Relaxed structures from a DFT study of these cases:
- bis(ethylcyclopentadienyl)ruthenium adsorbed on a full inhibitor layer of 2,2,6,6-tetramethyl-3,5-heptanedione (enol) (bound by Hthd → C11H19O2* + ½ H2; 1.3 per nm²) on bare Cu(111)
- the reaction Ru(EtCp)2 → C14H17Ru* + H* (by C-H scission; Ru(EtCp)2 = bis(ethylcyclopentadienyl)ruthenium) at a full inhibitor layer of 2,2,6,6-tetramethyl-3,5-heptanedione (enol) (bound by Hthd → C11H19O2* + ½ H2; 1.3 per nm²) on bare Cu(111)
- bis(ethylcyclopentadienyl)ruthenium adsorbed on a full inhibitor layer of 2,2,6,6-tetramethyl-3,5-heptanedione (enol) (bound by Hthd → C11H19O2* + ½ H2; 1.3 per nm²), less one molecule per cell, on bare Cu(111)
- the reaction Ru(EtCp)2 → C14H17Ru* + H* (by C-H scission; Ru(EtCp)2 = bis(ethylcyclopentadienyl)ruthenium) at a full inhibitor layer of 2,2,6,6-tetramethyl-3,5-heptanedione (enol) (bound by Hthd → C11H19O2* + ½ H2; 1.3 per nm²), less one molecule per cell, on bare Cu(111)

They can include metastable forms and reference structures, such as a clean host or a free molecule. Learned potentials proposed many of the starting structures, and made any amorphous part.

A slab (C11Cu108H19O2), relaxed in r2SCAN+rVV10 with the first 54 atoms held:
140
Lattice="13.0813 0 0 -6.5407 11.3288 0 0 0 25" pbc="T T F"
Cu 2.907 0 6
Cu 7.267 0 6
Cu 11.628 0 6
Cu 0.727 1.259 6
Cu 5.087 1.259 6
Cu 9.448 1.259 6
Cu -1.454 2.518 6
Cu 2.907 2.518 6
Cu 7.267 2.518 6
Cu 0.727 3.776 6
Cu 5.087 3.776 6
Cu 9.448 3.776 6
Cu -1.454 5.035 6
Cu 2.907 5.035 6
Cu 7.267 5.035 6
Cu -3.634 6.294 6
Cu 0.727 6.294 6
Cu 5.087 6.294 6
Cu -1.454 7.553 6
Cu 2.907 7.553 6
Cu 7.267 7.553 6
Cu -3.634 8.811 6
Cu 0.727 8.811 6
Cu 5.087 8.811 6
Cu -5.814 10.07 6
Cu -1.453 10.07 6
Cu 2.907 10.07 6
Cu 1.454 0 8.056
Cu 5.814 0 8.056
Cu 10.174 0 8.056
Cu -0.727 1.259 8.056
Cu 3.634 1.259 8.056
Cu 7.994 1.259 8.056
Cu 1.454 2.518 8.056
Cu 5.814 2.518 8.056
Cu 10.174 2.518 8.056
Cu -0.727 3.776 8.056
Cu 3.634 3.776 8.056
Cu 7.994 3.776 8.056
Cu -2.907 5.035 8.056
Cu 1.454 5.035 8.056
Cu 5.814 5.035 8.056
Cu -0.727 6.294 8.056
Cu 3.634 6.294 8.056
Cu 7.994 6.294 8.056
Cu -2.907 7.553 8.056
Cu 1.454 7.553 8.056
Cu 5.814 7.553 8.056
Cu -5.087 8.811 8.056
Cu -0.727 8.811 8.056
Cu 3.634 8.811 8.056
Cu -2.907 10.07 8.056
Cu 1.454 10.07 8.056
Cu 5.814 10.07 8.056
Cu 2.167 1.241 10.087
Cu 6.529 1.241 10.089
Cu 10.893 1.247 10.098
Cu -0.008 2.504 10.095
Cu 4.36 2.514 10.113
Cu 8.714 2.502 10.086
Cu 2.172 3.76 10.086
Cu 6.535 3.774 10.133
Cu 10.9 3.762 10.089
Cu -0.002 5.025 10.091
Cu 4.362 5.022 10.114
Cu 8.705 5.026 10.132
Cu -2.198 6.279 10.113
Cu 2.174 6.288 10.089
Cu 6.538 6.274 10.134
Cu 0 7.542 10.087
Cu 4.358 7.533 10.115
Cu 8.71 7.532 10.115
Cu -2.185 8.798 10.087
Cu 2.173 8.807 10.091
Cu 6.534 8.789 10.115
Cu -4.376 10.059 10.089
Cu -0.007 10.058 10.094
Cu 4.35 10.061 10.093
Cu -2.194 11.313 10.091
Cu 2.172 11.318 10.097
Cu 6.525 11.318 10.092
Cu 0.71 1.239 12.138
Cu 5.078 1.214 12.129
Cu 9.445 1.224 12.142
Cu 7.279 2.449 12.117
Cu 2.868 2.483 12.119
Cu 11.625 2.489 12.141
Cu 0.705 3.75 12.133
Cu 9.47 3.713 12.113
Cu -1.443 5.001 12.127
Cu 2.845 5.019 12.094
Cu 0.707 6.282 12.133
Cu -1.436 7.551 12.119
Cu 2.872 7.552 12.132
Cu -3.621 8.836 12.098
Cu 0.718 8.797 12.136
Cu 5.057 8.823 12.148
Cu -1.454 10.057 12.134
Cu 2.892 10.056 12.138
Cu 7.252 10.078 12.134
Cu -3.647 11.32 12.133
Cu 0.719 11.297 12.137
Cu 5.073 11.316 12.139
Cu 5.034 3.696 12.174
Cu 7.29 4.958 12.192
Cu -3.566 6.283 12.173
Cu 5.031 6.331 12.16
Cu 7.235 7.6 12.162
O 5.658 4.998 13.74
O 8.092 6.337 13.745
H 3.115 4.77 14.318
H -3.46 8.376 14.342
H 4.547 2.716 14.535
H -2.47 6.055 14.52
C 5.755 5.108 15.023
C 7.949 6.307 15.026
C 3.297 5.028 15.369
C -3.756 8.339 15.397
H 3.259 6.117 15.46
H -4.654 8.951 15.518
C 4.685 2.947 15.596
C 6.825 5.754 15.645
C -2.73 6.054 15.583
C 4.641 4.463 15.847
H 5.638 2.519 15.916
H -2.867 5.017 15.899
C 9.093 6.893 15.854
H 2.48 4.598 15.951
H -2.945 8.788 15.975
H 3.879 2.458 16.148
H -1.884 6.476 16.13
H 6.803 5.792 16.719
C 4.774 4.72 17.349
C 8.813 6.893 17.358
H 4.752 5.787 17.581
H 7.927 7.48 17.606
H 8.688 5.881 17.749
H 5.69 4.289 17.757
H 3.933 4.25 17.861
H -3.417 7.342 17.873

A slab (C25Cu108H37O2Ru), relaxed in r2SCAN+rVV10 with the first 54 atoms held:
173
Lattice="13.0813 0 0 -6.5407 11.3288 0 0 0 27.5" pbc="T T F"
Cu 2.907 0 6
Cu 7.267 0 6
Cu 11.628 0 6
Cu 0.727 1.259 6
Cu 5.087 1.259 6
Cu 9.448 1.259 6
Cu -1.454 2.518 6
Cu 2.907 2.518 6
Cu 7.267 2.518 6
Cu 0.727 3.776 6
Cu 5.087 3.776 6
Cu 9.448 3.776 6
Cu -1.454 5.035 6
Cu 2.907 5.035 6
Cu 7.267 5.035 6
Cu -3.634 6.294 6
Cu 0.727 6.294 6
Cu 5.087 6.294 6
Cu -1.454 7.553 6
Cu 2.907 7.553 6
Cu 7.267 7.553 6
Cu -3.634 8.811 6
Cu 0.727 8.811 6
Cu 5.087 8.811 6
Cu -5.814 10.07 6
Cu -1.453 10.07 6
Cu 2.907 10.07 6
Cu 1.454 0 8.055
Cu 5.814 0 8.055
Cu 10.174 0 8.055
Cu -0.727 1.259 8.055
Cu 3.634 1.259 8.055
Cu 7.994 1.259 8.055
Cu 1.454 2.518 8.055
Cu 5.814 2.518 8.055
Cu 10.174 2.518 8.055
Cu -0.727 3.776 8.055
Cu 3.634 3.776 8.055
Cu 7.994 3.776 8.055
Cu -2.907 5.035 8.055
Cu 1.454 5.035 8.055
Cu 5.814 5.035 8.055
Cu -0.727 6.294 8.055
Cu 3.634 6.294 8.055
Cu 7.994 6.294 8.055
Cu -2.907 7.553 8.055
Cu 1.454 7.553 8.055
Cu 5.814 7.553 8.055
Cu -5.087 8.811 8.055
Cu -0.727 8.811 8.055
Cu 3.634 8.811 8.055
Cu -2.907 10.07 8.055
Cu 1.454 10.07 8.055
Cu 5.814 10.07 8.055
Cu 2.175 1.241 10.091
Cu 6.534 1.24 10.081
Cu 10.891 1.252 10.085
Cu -0.013 2.514 10.074
Cu 4.356 2.498 10.086
Cu 8.728 2.52 10.126
Cu 2.178 3.763 10.087
Cu 6.536 3.771 10.115
Cu 10.868 3.769 10.126
Cu -0.005 5.026 10.085
Cu 4.353 5.02 10.086
Cu -2.191 6.285 10.084
Cu 2.178 6.282 10.09
Cu 6.546 6.272 10.133
Cu 0.003 7.543 10.084
Cu 4.36 7.543 10.084
Cu 8.706 7.538 10.111
Cu -2.198 8.801 10.101
Cu 2.176 8.801 10.092
Cu 6.553 8.81 10.145
Cu -4.383 10.05 10.128
Cu 0.001 10.053 10.085
Cu 4.352 10.059 10.087
Cu -2.193 11.305 10.094
Cu 2.171 11.318 10.089
Cu 6.54 11.308 10.115
Cu 8.701 4.998 10.168
Cu 2.917 0.004 12.126
Cu 5.082 1.233 12.122
Cu 9.437 1.215 12.129
Cu 0.72 1.292 12.097
Cu 2.895 2.506 12.133
Cu 7.252 2.458 12.091
Cu 11.634 2.492 12.105
Cu 5.042 3.748 12.106
Cu 0.729 3.774 12.112
Cu -1.438 5.026 12.105
Cu 2.888 5.017 12.135
Cu -3.605 6.255 12.107
Cu 0.732 6.282 12.126
Cu 5.032 6.278 12.106
Cu -1.427 7.531 12.104
Cu 2.885 7.537 12.131
Cu -3.618 8.785 12.141
Cu 0.725 8.792 12.139
Cu 5.048 8.803 12.106
Cu 2.887 10.05 12.138
Cu -1.427 10.057 12.116
Cu 0.723 11.299 12.136
Cu 5.048 11.327 12.112
Cu 7.234 5.009 12.229
Cu 7.239 7.515 12.166
Cu -5.847 10.133 12.257
Cu 9.471 3.719 12.353
H -3.218 8.128 14.113
H -0.905 3.031 14.264
O 7.106 4.694 14.288
C -4.197 8.588 14.318
C -4.493 9.992 14.272
H -3.756 10.787 14.349
H 4.514 8.941 14.447
H 5.468 2.01 14.54
H -0.47 5.572 14.515
C 7.198 10.146 14.539
C 9.196 3.608 14.607
H 7.493 6.82 14.574
C 7.641 7.895 14.579
H 5.094 6.504 14.72
H -6.369 11.091 14.749
H 9.59 2.626 14.828
C 7.756 3.748 14.779
C 6.627 8.87 14.767
H 7.781 0.946 15.034
C 10 4.673 15.116
H 5.084 3.61 15.188
O 9.562 5.864 15.164
C 5.228 8.612 15.224
H -1.083 8.756 15.183
C -1.097 3.038 15.345
C 5.566 2.659 15.418
H 11.383 2.161 15.592
C -0.752 5.497 15.572
C 4.944 7.163 15.583
H 0.041 10.016 15.665
C 7.035 2.848 15.793
H -0.127 2.927 15.838
C -1.737 4.349 15.792
H -1.183 6.451 15.871
H 3.91 7.04 15.91
C 7.697 1.483 15.985
C -0.671 9.283 16.047
H 0.161 5.322 16.147
H 5.017 9.266 16.081
H 5.032 2.185 16.247
H -2.271 10.714 16.235
Ru -3.869 7.586 16.329
H 8.69 1.561 16.431
H 5.609 6.814 16.378
H -0.116 8.558 16.647
H 7.081 0.882 16.657
C -1.771 9.963 16.855
H 6.587 4.605 17.005
C 7.11 3.652 17.11
H -4.716 10.181 17.112
C -2.055 4.226 17.296
H 8.144 3.855 17.396
C -2.808 9.036 17.41
H 10.404 3.35 17.492
C -4.218 9.306 17.503
H -2.573 5.112 17.657
H -1.325 10.512 17.695
H 6.636 3.077 17.909
H -1.122 4.11 17.853
C -2.581 7.743 18.019
H -1.622 7.256 18.119
C 8.229 8.174 18.098
H 7.168 8.056 18.262
C -3.837 7.216 18.442
H 9.075 6.266 18.926

A slab (C25Cu108H37O2Ru), relaxed in r2SCAN+rVV10 with the first 54 atoms held:
173
Lattice="13.0813 0 0 -6.5407 11.3288 0 0 0 27.5" pbc="T T F"
Cu 2.907 0 6
Cu 7.267 0 6
Cu 11.628 0 6
Cu 0.727 1.259 6
Cu 5.087 1.259 6
Cu 9.448 1.259 6
Cu -1.454 2.518 6
Cu 2.907 2.518 6
Cu 7.267 2.518 6
Cu 0.727 3.776 6
Cu 5.087 3.776 6
Cu 9.448 3.776 6
Cu -1.454 5.035 6
Cu 2.907 5.035 6
Cu 7.267 5.035 6
Cu -3.634 6.294 6
Cu 0.727 6.294 6
Cu 5.087 6.294 6
Cu -1.454 7.553 6
Cu 2.907 7.553 6
Cu 7.267 7.553 6
Cu -3.634 8.811 6
Cu 0.727 8.811 6
Cu 5.087 8.811 6
Cu -5.814 10.07 6
Cu -1.453 10.07 6
Cu 2.907 10.07 6
Cu 1.454 0 8.055
Cu 5.814 0 8.055
Cu 10.174 0 8.055
Cu -0.727 1.259 8.055
Cu 3.634 1.259 8.055
Cu 7.994 1.259 8.055
Cu 1.454 2.518 8.055
Cu 5.814 2.518 8.055
Cu 10.174 2.518 8.055
Cu -0.727 3.776 8.055
Cu 3.634 3.776 8.055
Cu 7.994 3.776 8.055
Cu -2.907 5.035 8.055
Cu 1.454 5.035 8.055
Cu 5.814 5.035 8.055
Cu -0.727 6.294 8.055
Cu 3.634 6.294 8.055
Cu 7.994 6.294 8.055
Cu -2.907 7.553 8.055
Cu 1.454 7.553 8.055
Cu 5.814 7.553 8.055
Cu -5.087 8.811 8.055
Cu -0.727 8.811 8.055
Cu 3.634 8.811 8.055
Cu -2.907 10.07 8.055
Cu 1.454 10.07 8.055
Cu 5.814 10.07 8.055
Cu 10.913 1.246 10.114
Cu 2.178 1.251 10.111
Cu 6.548 1.259 10.107
Cu -0.005 2.508 10.13
Cu 4.351 2.506 10.091
Cu 8.724 2.528 10.14
Cu 2.176 3.764 10.056
Cu 6.538 3.757 10.094
Cu -0.026 5.016 10.122
Cu 4.347 5.028 10.093
Cu 8.726 5.002 10.108
Cu -2.179 6.268 10.094
Cu 2.175 6.269 10.098
Cu 6.544 6.303 10.103
Cu -0.007 7.542 10.078
Cu 4.351 7.553 10.098
Cu 8.7 7.557 10.096
Cu -2.218 8.797 10.112
Cu 2.165 8.793 10.079
Cu 6.523 8.796 10.085
Cu -4.367 10.064 10.089
Cu -0.02 10.05 10.086
Cu 4.366 10.071 10.128
Cu -2.193 11.311 10.096
Cu 2.173 11.312 10.076
Cu 6.535 11.319 10.083
Cu 10.898 3.733 10.217
Cu 9.429 6.316 12.04
Cu 0.793 1.192 12.115
Cu 5.053 1.228 12.109
Cu 9.421 1.199 12.063
Cu 2.931 2.532 12.148
Cu 0.767 3.806 12.117
Cu 5.083 3.774 12.1
Cu 7.227 5.069 12.082
Cu 0.72 6.331 12.12
Cu 5.063 6.282 12.123
Cu 2.898 7.538 12.126
Cu -1.457 7.56 12.099
Cu 0.709 8.796 12.138
Cu -1.463 10.047 12.142
Cu 2.869 10.012 12.098
Cu 7.262 10.034 12.08
Cu 0.7 11.281 12.106
Cu 7.208 2.459 12.182
Cu -1.419 5.049 12.212
Cu 2.909 5.043 12.174
Cu 7.232 7.562 12.221
Cu -3.661 8.822 12.228
Cu 5.093 8.776 12.178
Cu -3.622 11.287 12.173
Cu 5.082 11.256 12.197
Cu 11.648 2.441 12.299
Cu 9.437 3.762 12.273
H 2.219 3.812 13.103
C 12.28 1.301 13.812
O 8.023 3.346 13.874
O -2.507 4.525 13.987
C 0.609 1.259 14.18
H 1.24 2.14 14.237
H 9.654 0.778 14.343
H 6.154 1.534 14.338
H -3.164 7.157 14.268
Ru 7.678 9.158 14.392
H 3.292 10.354 14.371
C 11.688 0.161 14.469
H 0.108 4.429 14.64
H 7.421 6.197 14.587
H 5.616 3.974 14.665
H -0.525 6.064 14.82
C 3.691 11.289 14.802
C -3.939 7.589 14.889
C 0.863 0.133 15.039
H 4.937 6.546 14.975
H 4.553 8.256 15.012
C 7.827 7.072 15.076
C 8.162 3.282 15.15
C 10.473 4.256 15.224
C 6.167 10.792 15.217
H 7.259 0.684 15.418
C 6.474 1.441 15.381
C -0.259 5.156 15.369
C 4.699 7.377 15.644
H 1.698 0.12 15.728
C 5.825 3.825 15.73
C -3.783 8.733 15.739
C 9.324 3.68 15.805
H -2.893 9.34 15.819
C 6.94 2.789 15.938
H 5.615 1.08 15.953
H 0.563 5.398 16.047
H 3.755 7.144 16.141
C 7.161 7.866 16.072
H 5.91 10.2 16.082
H -0.723 2.538 16.194
H 4.903 3.485 16.208
C -1.437 4.599 16.159
H 6.104 4.787 16.165
C 3.421 11.264 16.309
C -4.984 8.864 16.497
H 2.351 11.182 16.503
H -2.214 6.57 16.685
C 5.808 7.619 16.662
H 10.334 0.845 16.785
H 3.9 10.405 16.782
C -0.986 3.329 16.899
H 9.352 3.552 16.874
C -1.896 5.652 17.181
H -5.189 9.63 17.231
H 5.889 6.754 17.332
H 5.547 8.463 17.309
C 7.204 2.646 17.438
H -0.104 3.562 17.502
H 7.997 1.924 17.642
H 11.322 2.953 17.57
H -2.725 5.293 17.793
H -1.063 5.894 17.846
H 6.294 2.291 17.926
H 7.474 3.6 17.895

A slab (C25Cu108H37O2Ru), relaxed in r2SCAN+rVV10 with the first 54 atoms held:
173
Lattice="13.0813 0 0 -6.5407 11.3288 0 0 0 27.5" pbc="T T F"
Cu 2.907 0 6
Cu 7.267 0 6
Cu 11.628 0 6
Cu 0.727 1.259 6
Cu 5.087 1.259 6
Cu 9.448 1.259 6
Cu -1.454 2.518 6
Cu 2.907 2.518 6
Cu 7.267 2.518 6
Cu 0.727 3.776 6
Cu 5.087 3.776 6
Cu 9.448 3.776 6
Cu -1.454 5.035 6
Cu 2.907 5.035 6
Cu 7.267 5.035 6
Cu -3.634 6.294 6
Cu 0.727 6.294 6
Cu 5.087 6.294 6
Cu -1.454 7.553 6
Cu 2.907 7.553 6
Cu 7.267 7.553 6
Cu -3.634 8.811 6
Cu 0.727 8.811 6
Cu 5.087 8.811 6
Cu -5.814 10.07 6
Cu -1.453 10.07 6
Cu 2.907 10.07 6
Cu 1.454 0 8.055
Cu 5.814 0 8.055
Cu 10.174 0 8.055
Cu -0.727 1.259 8.055
Cu 3.634 1.259 8.055
Cu 7.994 1.259 8.055
Cu 1.454 2.518 8.055
Cu 5.814 2.518 8.055
Cu 10.174 2.518 8.055
Cu -0.727 3.776 8.055
Cu 3.634 3.776 8.055
Cu 7.994 3.776 8.055
Cu -2.907 5.035 8.055
Cu 1.454 5.035 8.055
Cu 5.814 5.035 8.055
Cu -0.727 6.294 8.055
Cu 3.634 6.294 8.055
Cu 7.994 6.294 8.055
Cu -2.907 7.553 8.055
Cu 1.454 7.553 8.055
Cu 5.814 7.553 8.055
Cu -5.087 8.811 8.055
Cu -0.727 8.811 8.055
Cu 3.634 8.811 8.055
Cu -2.907 10.07 8.055
Cu 1.454 10.07 8.055
Cu 5.814 10.07 8.055
Cu 0.006 0.006 10.122
Cu 6.552 1.261 10.115
Cu 10.908 1.26 10.1
Cu 0.001 2.495 10.109
Cu 4.35 2.498 10.076
Cu 8.722 2.528 10.141
Cu 2.173 3.762 10.081
Cu 6.524 3.751 10.132
Cu -0.031 5.023 10.109
Cu 4.358 5.022 10.078
Cu 8.732 5.002 10.121
Cu -2.187 6.272 10.105
Cu 2.184 6.264 10.102
Cu 6.533 6.281 10.083
Cu -0.008 7.546 10.081
Cu 4.349 7.536 10.088
Cu 8.707 7.539 10.083
Cu -2.194 8.803 10.081
Cu 2.166 8.79 10.081
Cu 6.528 8.8 10.088
Cu -4.374 10.062 10.08
Cu -0.014 10.057 10.089
Cu 4.351 10.055 10.083
Cu -2.194 11.319 10.078
Cu 2.17 11.313 10.079
Cu 2.14 1.267 10.173
Cu 10.896 3.744 10.204
Cu 5.078 1.209 12.097
Cu 9.457 1.187 12.068
Cu 0.727 3.799 12.07
Cu 7.231 5.06 12.099
Cu 0.742 6.31 12.108
Cu 5.081 6.299 12.122
Cu 9.408 6.331 12.103
Cu 2.9 7.535 12.133
Cu 7.252 7.545 12.134
Cu -1.454 7.581 12.1
Cu -3.638 8.804 12.109
Cu 0.719 8.8 12.134
Cu 5.074 8.775 12.123
Cu 2.884 10.018 12.111
Cu 7.265 10.028 12.114
Cu -1.468 10.057 12.129
Cu 5.073 11.241 12.093
Cu -3.646 11.308 12.108
Cu 0.722 11.282 12.121
Cu -1.367 2.432 12.225
Cu 2.92 2.497 12.16
Cu 7.217 2.476 12.203
Cu 5.06 3.769 12.161
Cu 2.91 5.035 12.166
Cu -1.427 5.085 12.2
Cu 9.463 3.75 12.275
Cu 0.712 1.185 12.446
H 3.602 3.765 13.101
O 8.294 3.036 13.909
O -2.494 4.698 13.948
C -0.315 2.091 14.005
H 1.357 3.614 14.242
H 4.548 11.1 14.209
H -0.938 6.792 14.31
H 9.96 1.096 14.421
H -4.536 9.844 14.407
H 6.477 1.317 14.475
H 5.66 3.728 14.522
H 3.718 0.58 14.632
C 0.569 3.022 14.698
H -3.273 7.555 14.748
C 10.797 0.571 14.911
H 6.984 8.113 15.014
H 5.749 9.362 15.011
C 11.934 1.525 15.068
C 8.235 3.371 15.145
C 10.208 4.926 15.141
H -0.162 5.573 15.319
C -0.842 6.425 15.338
C -4.453 10.501 15.264
C 3.003 0.266 15.382
C 6.748 1.386 15.532
Ru 0.959 1.072 15.579
C 5.843 3.722 15.602
C 6.254 8.629 15.645
H 7.609 0.735 15.696
C 9.139 4.245 15.75
C -3.135 7.281 15.8
C 7.044 2.83 15.948
H 6.008 4.754 15.921
C -2.201 6.063 15.927
H -0.387 7.229 15.922
H 5.516 7.89 15.963
H 3.004 10.506 15.977
H 5.909 0.999 16.115
C 0.266 3.055 16.086
H 4.938 3.344 16.086
H 8.965 7.073 16.23
C 3.753 11.268 16.199
C -0.796 2.134 16.309
H -2.698 8.141 16.314
C -5.205 10.391 16.469
C 2.821 0.845 16.67
H 4.57 10.795 16.745
H 0.762 3.659 16.833
H 8.956 4.479 16.784
C 6.922 9.3 16.837
H 9.833 0.684 16.851
H 3.357 1.693 17.07
C 1.784 0.115 17.333
H 11.826 1.921 17.263
C -2.024 5.713 17.412
H 7.478 8.548 17.412
C 7.275 2.865 17.462
H -1.488 4.77 17.535
H 6.172 9.699 17.526
H 8.188 2.336 17.742
H 7.332 3.884 17.849
H -2.975 5.64 17.94
H -1.445 6.503 17.895
H 6.435 2.376 17.96
H 1.408 0.307 18.328

A slab (C11Cu108H19O2), relaxed in r2SCAN+rVV10 with the first 54 atoms held:
140
Lattice="13.0813 0 0 -6.5407 11.3288 0 0 0 25" pbc="T T F"
Cu 2.907 0 6
Cu 7.267 0 6
Cu 11.628 0 6
Cu 0.727 1.259 6
Cu 5.087 1.259 6
Cu 9.448 1.259 6
Cu -1.454 2.518 6
Cu 2.907 2.518 6
Cu 7.267 2.518 6
Cu 0.727 3.776 6
Cu 5.087 3.776 6
Cu 9.448 3.776 6
Cu -1.454 5.035 6
Cu 2.907 5.035 6
Cu 7.267 5.035 6
Cu -3.634 6.294 6
Cu 0.727 6.294 6
Cu 5.087 6.294 6
Cu -1.454 7.553 6
Cu 2.907 7.553 6
Cu 7.267 7.553 6
Cu -3.634 8.811 6
Cu 0.727 8.811 6
Cu 5.087 8.811 6
Cu -5.814 10.07 6
Cu -1.453 10.07 6
Cu 2.907 10.07 6
Cu 1.454 0 8.056
Cu 5.814 0 8.056
Cu 10.174 0 8.056
Cu -0.727 1.259 8.056
Cu 3.634 1.259 8.056
Cu 7.994 1.259 8.056
Cu 1.454 2.518 8.056
Cu 5.814 2.518 8.056
Cu 10.174 2.518 8.056
Cu -0.727 3.776 8.056
Cu 3.634 3.776 8.056
Cu 7.994 3.776 8.056
Cu -2.907 5.035 8.056
Cu 1.454 5.035 8.056
Cu 5.814 5.035 8.056
Cu -0.727 6.294 8.056
Cu 3.634 6.294 8.056
Cu 7.994 6.294 8.056
Cu -2.907 7.553 8.056
Cu 1.454 7.553 8.056
Cu 5.814 7.553 8.056
Cu -5.087 8.811 8.056
Cu -0.727 8.811 8.056
Cu 3.634 8.811 8.056
Cu -2.907 10.07 8.056
Cu 1.454 10.07 8.056
Cu 5.814 10.07 8.056
Cu 2.17 1.246 10.096
Cu 10.893 1.243 10.085
Cu 6.538 1.255 10.113
Cu -0.002 2.504 10.089
Cu 4.351 2.501 10.087
Cu 8.713 2.516 10.133
Cu 2.177 3.767 10.091
Cu 6.54 3.764 10.114
Cu 10.884 3.767 10.131
Cu -0.019 5.021 10.112
Cu 4.354 5.029 10.089
Cu 8.716 5.015 10.133
Cu -2.194 6.274 10.114
Cu 2.18 6.283 10.089
Cu 6.536 6.275 10.114
Cu -0.006 7.539 10.088
Cu 4.351 7.548 10.091
Cu 8.713 7.53 10.115
Cu -2.198 8.8 10.09
Cu 2.171 8.799 10.095
Cu 6.528 8.804 10.091
Cu -4.378 10.06 10.09
Cu -0.016 10.053 10.092
Cu 4.35 10.059 10.098
Cu -2.195 11.31 10.088
Cu 2.167 11.311 10.088
Cu 6.531 11.319 10.098
Cu 0.723 1.232 12.142
Cu 5.047 1.224 12.118
Cu 9.459 1.189 12.113
Cu 2.885 2.492 12.133
Cu 11.651 2.454 12.112
Cu 0.737 3.744 12.127
Cu 5.026 3.76 12.096
Cu 2.89 5.022 12.138
Cu 0.744 6.292 12.118
Cu 5.052 6.294 12.132
Cu 2.897 7.538 12.139
Cu -1.443 7.577 12.099
Cu 7.235 7.567 12.143
Cu -3.652 8.821 12.132
Cu 0.724 8.798 12.136
Cu 5.07 8.798 12.138
Cu 2.896 10.039 12.141
Cu -1.469 10.06 12.136
Cu 7.252 10.058 12.138
Cu -3.652 11.31 12.137
Cu 0.715 11.284 12.127
Cu 5.083 11.295 12.142
Cu 7.212 2.436 12.175
Cu 9.472 3.697 12.19
Cu -1.388 5.025 12.172
Cu 7.21 5.073 12.158
Cu 9.411 6.341 12.162
O 7.845 3.722 13.738
O -2.829 5.096 13.739
H 5.324 3.426 14.324
H -1.412 7.207 14.354
H 6.802 1.388 14.52
H -0.29 4.939 14.471
C 7.948 3.816 15.022
C 10.116 5.06 15.022
C 5.495 3.653 15.383
C -1.653 7.129 15.421
H 5.41 4.734 15.516
C -0.546 4.881 15.533
C 6.951 1.618 15.579
C 9.007 4.482 15.643
H -2.557 7.715 15.605
C 6.861 3.128 15.845
H -0.647 3.826 15.8
C -1.829 5.665 15.844
H 7.921 1.214 15.88
H 4.7 3.164 15.949
H -0.824 7.577 15.972
H 6.169 1.102 16.141
H 0.288 5.306 16.096
H 8.993 4.507 16.717
C 6.997 3.374 17.348
C -2.082 5.617 17.352
H 6.949 4.437 17.592
H -2.986 6.163 17.63
H 7.928 2.964 17.745
H -2.163 4.591 17.717
H 6.173 2.877 17.862
H -1.239 6.085 17.863
